Relaxed structures: Pb2OClI

In Pb2OClI, one O atom in 6 was replaced by N, F or S. All runs used one cell of 30 atoms, in which the atoms and the lattice relaxed.

Pb2OClI (C2/m), relaxed in r2SCAN:
{"group": "C2/m", "cell": {"a": 6.264, "b": 13.484, "c": 6.631, "beta": 90.33}, "sites": [["Cl", "4h", 0, 0.2485, 0.5], ["I", "4i", 0.2489, 0, 0.7633], ["O", "4g", 0, 0.25, 0], ["Pb", "8j", 0.2489, 0.3473, 0.8197]]}

Pb2OClI (C2/m), relaxed in PBEsol:
{"group": "C2/m", "cell": {"a": 6.189, "b": 13.161, "c": 6.568, "beta": 90.22}, "sites": [["Cl", "4h", 0, 0.2491, 0.5], ["I", "4i", 0.2491, 0, 0.7634], ["O", "4g", 0, 0.25, 0], ["Pb", "8j", 0.2493, 0.3501, 0.8182]]}

N substituting for O in Pb2OClI (C2/m), 1 in 6, spin-polarized, relaxed in r2SCAN:
30
Lattice="6.2688 0 -6.5551 -3.1904 -6.7743 -6.5985 -3.1904 6.7743 -6.5985" pbc="T T T"
Cl -1.68 0.056 -16.387
I -0.074 -3.393 -14.731
Pb -3.297 -1.367 -14.284
Pb -0.005 1.37 -14.294
O -4.872 -0.003 -13.174
N -1.651 0.003 -13.175
O 1.569 -0.003 -13.176
Pb -0.005 -1.367 -12.066
Pb -3.297 1.37 -12.057
Pb 3.113 1.299 -11.971
Pb 3.023 5.48 -11.901
I 3.075 -3.382 -11.626
I -0.068 3.389 -11.595
Cl -1.622 0.056 -9.963
Cl 1.526 -0.051 -9.863
Cl -4.786 -0.012 -9.898
I -0.044 -3.386 -8.157
I -3.187 3.393 -8.126
Pb -3.135 -1.294 -7.851
Pb -3.225 -5.476 -7.781
Pb -0.017 1.309 -7.808
Pb 3.11 -1.316 -7.743
O -1.586 0.001 -6.62
O 1.539 0.007 -6.577
O 4.665 0.001 -6.534
Pb -0.031 -1.316 -5.411
Pb 3.095 1.309 -5.346
I -0.038 3.381 -5.021
Cl 1.552 -0.051 -3.291
Cl -1.595 -0.009 -3.299

N substituting for O in Pb2OClI (C2/m), 1 in 6, spin-polarized, relaxed in PBEsol:
30
Lattice="5.9467 0 -6.3816 -3.3018 -6.6392 -6.6872 -3.3018 6.6392 -6.6872" pbc="T T T"
Cl -2.084 0.23 -16.55
I -0.447 -3.311 -14.679
Pb -3.489 -1.318 -14.415
Pb -0.395 1.308 -14.351
O -5.103 -0.002 -13.309
N -1.979 0.009 -13.222
O 1.145 -0.002 -13.135
Pb -3.564 1.308 -12.092
Pb -0.47 -1.318 -12.029
Pb 2.617 1.315 -11.882
Pb 2.581 5.323 -11.855
I -0.458 3.309 -11.679
I 2.646 -3.31 -11.531
Cl -4.953 -0.275 -10.031
Cl -1.874 0.23 -9.893
Cl 1.209 -0.207 -9.842
I -3.303 3.329 -8.225
I -0.199 -3.33 -8.077
Pb -3.274 -5.325 -7.874
Pb -3.238 -1.316 -7.901
Pb -0.178 1.31 -7.793
Pb 2.896 -1.31 -7.699
O -1.75 0.001 -6.629
O 1.322 -0.009 -6.534
O 4.395 0.001 -6.44
Pb -0.251 -1.31 -5.37
Pb 2.823 1.31 -5.276
I -0.21 3.328 -5.077
Cl -1.651 0.243 -3.344
Cl 1.435 -0.207 -3.227

F substituting for O in Pb2OClI (C2/m), 1 in 6, relaxed in r2SCAN:
30
Lattice="6.3821 0 -6.661 -3.1994 -6.5595 -6.6684 -3.1994 6.5595 -6.6684" pbc="T T T"
Cl -1.616 0.013 -16.57
I -0.012 -3.279 -14.867
Pb 0.188 1.327 -14.572
O -4.883 -0.003 -13.325
F -1.608 0.004 -13.333
O 1.667 -0.003 -13.341
Pb 0.209 -1.331 -12.072
Pb -3.403 1.327 -12.094
Pb 3.276 1.294 -12.116
Pb 3.067 5.275 -12.081
I -0.022 3.275 -11.77
I 3.192 -3.283 -11.731
Cl -1.6 0.013 -10.096
Cl -4.799 -0.005 -10.003
Cl 1.612 -0.003 -10.013
I -3.209 3.277 -8.267
I 0.005 -3.284 -8.228
Pb -3.293 -5.266 -7.882
Pb -3.084 -1.285 -7.917
Pb 0.02 1.299 -7.884
Pb -0.226 5.229 -7.926
Pb 3.161 -1.297 -7.845
O -1.568 0.002 -6.688
O 1.591 0.012 -6.665
O 4.751 0.002 -6.641
Pb 0.022 -1.297 -5.485
Pb 3.163 1.299 -5.445
I -0.005 3.28 -5.131
Cl -1.6 -0.026 -3.334
Cl 1.57 -0.003 -3.317

F substituting for O in Pb2OClI (C2/m), 1 in 6, relaxed in PBEsol:
30
Lattice="6.2853 0 -6.5795 -3.1625 -6.401 -6.5979 -3.1625 6.401 -6.5979" pbc="T T T"
Cl -1.613 0.021 -16.388
I -0.033 -3.192 -14.718
Pb 0.156 1.342 -14.422
O -4.813 -0.004 -13.184
F -1.601 -0.001 -13.187
O 1.611 -0.004 -13.189
Pb -3.358 1.342 -11.951
Pb 3.196 1.301 -11.967
Pb 0.169 -1.345 -11.926
Pb 3.027 5.108 -11.939
I 3.132 -3.205 -11.578
I -0.043 3.189 -11.621
Cl -1.589 0.021 -9.986
Cl -4.744 -0.021 -9.897
Cl 1.578 -0.01 -9.892
I 0.004 -3.212 -8.155
I -3.172 3.196 -8.197
Pb -3.235 -5.1 -7.808
Pb -3.067 -1.293 -7.837
Pb 3.115 -1.298 -7.767
Pb 0.007 1.301 -7.809
Pb -0.209 5.056 -7.849
O -1.562 0.002 -6.614
O 1.561 0.014 -6.589
O 4.685 0.002 -6.563
Pb 0.008 -1.298 -5.411
Pb 3.116 1.301 -5.369
I -0.006 3.209 -5.057
Cl -1.581 -0.011 -3.299
Cl 1.545 -0.01 -3.285

S substituting for O in Pb2OClI (C2/m), 1 in 6, relaxed in r2SCAN:
30
Lattice="6.4491 0 -6.7337 -3.1549 -6.8112 -6.6739 -3.1549 6.8112 -6.6739" pbc="T T T"
Cl -1.488 0.006 -16.858
I 0.152 -3.409 -14.871
Pb 0.447 1.34 -14.729
S -1.508 0.018 -13.378
O 1.885 -0.004 -13.409
O -4.901 -0.004 -13.346
Pb 3.444 1.32 -12.201
Pb 3.085 5.468 -12.208
Pb 0.449 -1.379 -12.124
Pb -3.463 1.34 -12.026
I 0.138 3.45 -11.961
I 3.295 -3.448 -11.765
Cl 1.692 0.207 -10.074
Cl -4.732 -0.301 -10.011
Cl -1.528 0.006 -9.897
I -3.156 3.363 -8.316
I 0.002 -3.362 -8.121
Pb -0.31 5.432 -7.957
Pb -3.304 -5.492 -7.881
Pb -2.946 -1.344 -7.873
Pb 3.161 -1.293 -7.942
Pb 0.06 1.334 -7.876
O 4.749 -0.003 -6.778
O 1.647 0.004 -6.704
O -1.455 -0.003 -6.63
Pb 0.133 -1.293 -5.466
Pb 3.234 1.334 -5.532
I -0.013 3.402 -5.21
Cl -1.577 -0.089 -3.337
Cl 1.602 0.207 -3.334

S substituting for O in Pb2OClI (C2/m), 1 in 6, relaxed in PBEsol:
30
Lattice="6.3741 0 -6.6687 -3.1069 -6.6375 -6.5985 -3.1069 6.6375 -6.5985" pbc="T T T"
Cl -1.455 -0.023 -16.647
I 0.159 -3.305 -14.705
Pb 0.438 1.34 -14.6
O 1.866 -0.005 -13.267
O -4.812 -0.005 -13.197
S -1.473 0.023 -13.232
Pb 3.402 1.332 -12.072
Pb 3.08 5.285 -12.088
Pb 0.439 -1.376 -11.965
Pb -3.385 1.34 -11.864
I 0.139 3.343 -11.841
I 3.267 -3.361 -11.628
Cl 1.685 0.23 -9.967
Cl -4.66 -0.313 -9.898
Cl -1.492 -0.023 -9.817
I -3.107 3.276 -8.238
I 0.021 -3.295 -8.025
Pb 3.127 -1.292 -7.88
Pb -0.278 5.261 -7.901
Pb -3.242 -5.305 -7.794
Pb -2.919 -1.353 -7.778
Pb 0.058 1.335 -7.803
O 4.703 -0.003 -6.711
O -1.436 -0.003 -6.557
O 1.634 0.01 -6.634
Pb 3.209 1.335 -5.465
Pb 0.141 -1.292 -5.387
I 0.001 3.332 -5.16
Cl -1.553 -0.079 -3.299
Cl 1.583 0.23 -3.3
